Relaxed surfaces of Ti5Si4 (P41212)

Miller indices refer to the conventional cell with roughly a = 6.6 Å, c = 12.1 Å. A slab's termination, or an adsorbate's site, needn't be the most stable one. Unless it was free, the lattice is the bulk crystal's, which may come from another functional.

A (111) slab (48 Si and 60 Ti atoms), relaxed in PBEsol with the first 42 atoms held:
108
Lattice="9.3926 0 0 4.6963 12.9623 0 0 0 27.9658" pbc="T T F"
Ti 12.459 10.323 11.593
Si 9.691 6.461 11.659
Si 5.912 6.615 11.73
Ti 9.393 10.681 11.727
Ti 3.093 6.978 11.861
Ti 6.327 11.037 11.87
Si 6.328 2.947 12.364
Ti 8.71 2.225 12.54
Ti 3.972 2.308 12.528
Si 13.791 12.611 12.512
Si 8.177 12.772 12.563
Ti 6.3 0.166 12.712
Si 3.064 4.695 13.043
Si 7.772 9.283 13.202
Si 1.621 2.772 13.28
Ti 5.421 8.433 13.443
Ti 10.076 8.38 13.378
Ti 7.793 6.744 13.52
Ti 5.421 5.055 13.596
Ti 10.076 5.108 13.661
Si 7.772 4.205 13.837
Si 11.013 10.716 13.759
Si 12.457 8.793 13.996
Ti 1.604 0.36 14.327
Si 8.177 0.716 14.476
Si 4.398 0.877 14.527
Ti 13.365 11.18 14.511
Ti 8.71 11.263 14.499
Si 6.328 10.541 14.675
Ti 6.327 2.451 15.169
Ti 3.093 6.51 15.178
Ti 9.393 2.807 15.312
Si 5.912 6.873 15.309
Ti 3.066 3.165 15.446
Si 9.691 7.027 15.38
Ti 10.992 12.374 15.708
Si 4.995 4.76 16.036
Ti 7.762 8.621 15.97
Si 10.608 4.913 16.108
Ti 4.696 8.98 16.104
Ti 7.789 5.276 16.239
Ti 11.023 9.335 16.247
Ti 4.628 12.404 7.434
Ti 6.413 0.028 7.996
Si 4.248 1.438 8.038
Si 8.341 1.653 8.004
Si 1.708 4.425 8.1
Ti 4.14 3.947 8.184
Ti 8.719 4.173 8.243
Ti 1.581 1.829 8.52
Si 12.437 10.931 8.654
Si 7.76 6.528 8.831
Si 6.393 4.544 8.975
Ti 5.362 10.029 8.957
Ti 10.087 10.153 9.065
Ti 10.145 6.626 9.198
Ti 3.102 8.435 9.191
Ti 5.332 6.844 9.289
Si 6.296 12.367 9.324
Si 3.069 5.861 9.489
Si 7.739 10.523 9.709
Ti 6.307 2.076 9.907
Ti 8.681 0.031 10.073
Si 3.515 2.447 10.103
Ti 8.675 12.893 10.069
Si 9.063 2.595 10.156
Si 11.033 12.194 10.371
Ti 7.778 8.228 10.829
Ti 1.613 4.144 10.852
Ti 4.71 4.519 10.935
Si 10.596 8.556 10.876
Si 4.993 8.742 10.995
Ti 7.793 4.845 11.142
Ti 1.593 1.111 11.315
Si 1.621 1.236 16.677
Ti 3.998 0.425 16.917
Ti 8.662 0.593 16.934
Si 9.063 10.863 16.887
Si 12.896 11.073 16.944
Ti 6.273 11.467 17.132
Si 7.76 2.983 17.331
Si 3.046 7.592 17.518
Si 6.28 1.072 17.662
Ti 3.08 5.033 17.906
Ti 5.327 6.669 17.854
Ti 10.107 3.337 17.976
Ti 10.103 6.701 17.963
Si 3.131 2.462 18.063
Ti 5.416 3.429 18.053
Si 6.336 9.049 18.161
Si 7.726 7.02 18.257
Ti 10.972 11.611 18.558
Ti 8.687 9.357 18.828
Ti 4.035 9.543 18.82
Si 8.278 11.887 19.037
Si 11.07 8.914 19.067
Si 13.645 12.133 19.133
Ti 1.64 0.732 19.204
Ti 7.788 4.652 19.346
Ti 7.824 1.725 19.58
Ti 4.663 1.133 19.689
Si 10.541 5.064 19.859
Si 5.012 5.229 19.895
Ti 3 6.796 19.934
Ti 6.258 10.828 19.978
Ti 3.129 3.448 20.303
Si 9.957 2.812 20.475
Si 5.875 3.132 20.594

A (211) slab (64 Si and 80 Ti atoms), relaxed in PBEsol with the first 57 atoms held:
144
Lattice="13.7868 0 0 6.399 13.4018 0 0 0 26.0788" pbc="T T F"
Ti 11.86 3.717 10.894
Si 8.453 11.937 10.888
Ti 2.324 1 10.957
Si 10.847 6.141 11.032
Si 13.558 1.497 11.1
Si 15.679 12.746 11.086
Ti 6.549 7.241 11.265
Ti 10.969 11.894 11.276
Si 3.815 2.941 11.442
Si 5.726 9.672 11.425
Ti 8.707 4.683 11.512
Ti 6.886 0.039 11.662
Ti 11.467 8.805 11.814
Ti 17.221 10.852 11.804
Ti 13.242 6.283 11.923
Ti 9.282 1.629 12.131
Ti 14.996 3.748 12.089
Ti 17.489 8.071 12.122
Si 9.173 7.398 12.236
Ti 6.191 12.386 12.152
Si 4.506 0.772 12.251
Ti 4.016 5.187 12.392
Ti 8.331 9.818 12.449
Ti 6.106 2.667 12.651
Si 12.904 11.056 12.806
Si 17.354 13.143 12.782
Si 6.57 5.057 12.892
Si 15.622 6.416 12.854
Ti 14.621 8.846 12.96
Si 1.087 1.327 13.119
Ti 12.358 1.683 13.279
Si 10.423 3.426 13.336
Si 12.723 4.167 13.342
Ti 9.038 12.702 13.303
Si 10.604 10.684 13.447
Ti 10.846 5.877 13.53
Si 5.254 6.882 13.772
Ti 5.524 9.347 13.842
Ti 15.06 12.064 13.778
Si 7.648 1.085 13.916
Si 12.48 7.691 13.971
Si 16.758 9.843 13.984
Ti 3.349 2.186 14.149
Ti 7.769 6.838 14.161
Si 2.526 4.616 14.309
Si 7.014 11.288 14.326
Ti 11.906 13.03 14.396
Ti 10.085 8.386 14.546
Ti 8.267 3.75 14.699
Ti 14.022 5.797 14.688
Ti 10.043 1.227 14.807
Ti 14.289 3.016 15.006
Ti 16.778 7.331 15.037
Ti 12.481 9.976 15.015
Ti 18.196 12.095 14.973
Si 5.973 2.343 15.121
Si 7.705 9.119 15.135
Si 7.73 11.624 7.314
Ti 8.972 9.461 7.573
Ti 18.952 11.551 7.555
Si 16.891 13.338 7.58
Si 12.692 0.75 7.653
Si 10.828 7.784 7.712
Ti 10.914 2.45 7.778
Si 4.983 3.335 8.04
Ti 5.364 5.831 8.039
Si 14.058 11.268 8.046
Si 16.803 6.762 8.185
Ti 7.521 3.423 8.342
Si 12.404 4.327 8.312
Ti 14.886 8.887 8.307
Si 2.778 1.625 8.518
Si 6.798 7.932 8.529
Ti 10.084 5.205 8.701
Ti 9.732 12.401 8.682
Ti 14.079 2.48 8.856
Ti 11.982 9.778 8.866
Ti 16.426 11.307 9.006
Ti 8.398 0.452 9.061
Ti 12.467 6.721 9.22
Si 12.392 12.499 9.208
Ti 6.947 13.13 9.204
Si 7.648 5.765 9.293
Ti 4.359 8.861 9.315
Ti 2.965 4.202 9.386
Ti 7.215 10.198 9.474
Ti 5.137 1.449 9.737
Ti 9.236 7.697 9.718
Si 9.663 2.78 9.837
Si 14.144 4.786 9.872
Si 9.751 10.099 9.991
Si 18.815 11.473 9.968
Ti 11.4 0.52 10.113
Si 4.269 6.405 10.217
Ti 5.798 4.344 10.403
Ti 15.553 6.777 10.4
Si 13.608 8.484 10.5
Si 15.895 9.262 10.527
Si 7.409 2.346 10.563
Ti 14.009 10.966 10.621
Ti 0.819 0.121 15.309
Ti 5.148 4.8 15.318
Si 14.16 8.149 15.59
Ti 9.315 10.988 15.596
Si 3.398 0.012 15.725
Si 12.395 1.311 15.71
Ti 11.488 3.818 15.674
Si 9.723 5.956 15.685
Si 18.063 9.67 16.001
Ti 5.852 7.641 16.167
Ti 15.574 10.05 16.193
Si 13.649 11.768 16.162
Si 15.988 12.543 16.261
Ti 7.675 0.844 16.44
Si 7.425 5.589 16.372
Ti 11.933 7.032 16.448
Si 2.154 1.813 16.679
Si 9.37 2.746 16.791
Ti 2.302 4.299 16.776
Ti 6.502 10.623 16.821
Si 10.828 9.342 16.997
Si 13.556 4.817 17.07
Ti 8.644 7.887 17.082
Ti 4.662 1.718 17.164
Si 3.838 6.28 17.277
Ti 11.37 12.003 17.326
Si 19.497 13.007 17.416
Ti 6.975 3.288 17.498
Ti 10.817 0.878 17.622
Ti 13.633 2.227 17.645
Ti 15.127 7.12 17.574
Ti 13.317 9.572 17.656
Ti 8.38 12.824 17.776
Si 4.632 4.139 17.926
Ti 9.362 4.943 17.93
Ti 17.539 11.344 17.902
Si 8.86 10.391 18.107
Ti 4.121 8.589 18.193
Si 11.52 3.605 18.251
Ti 6.232 6.145 18.414
Ti 14.744 12.002 18.435
Si 6.363 0.378 18.519
Si 6.669 8.65 18.533
Si 15.629 9.566 18.748
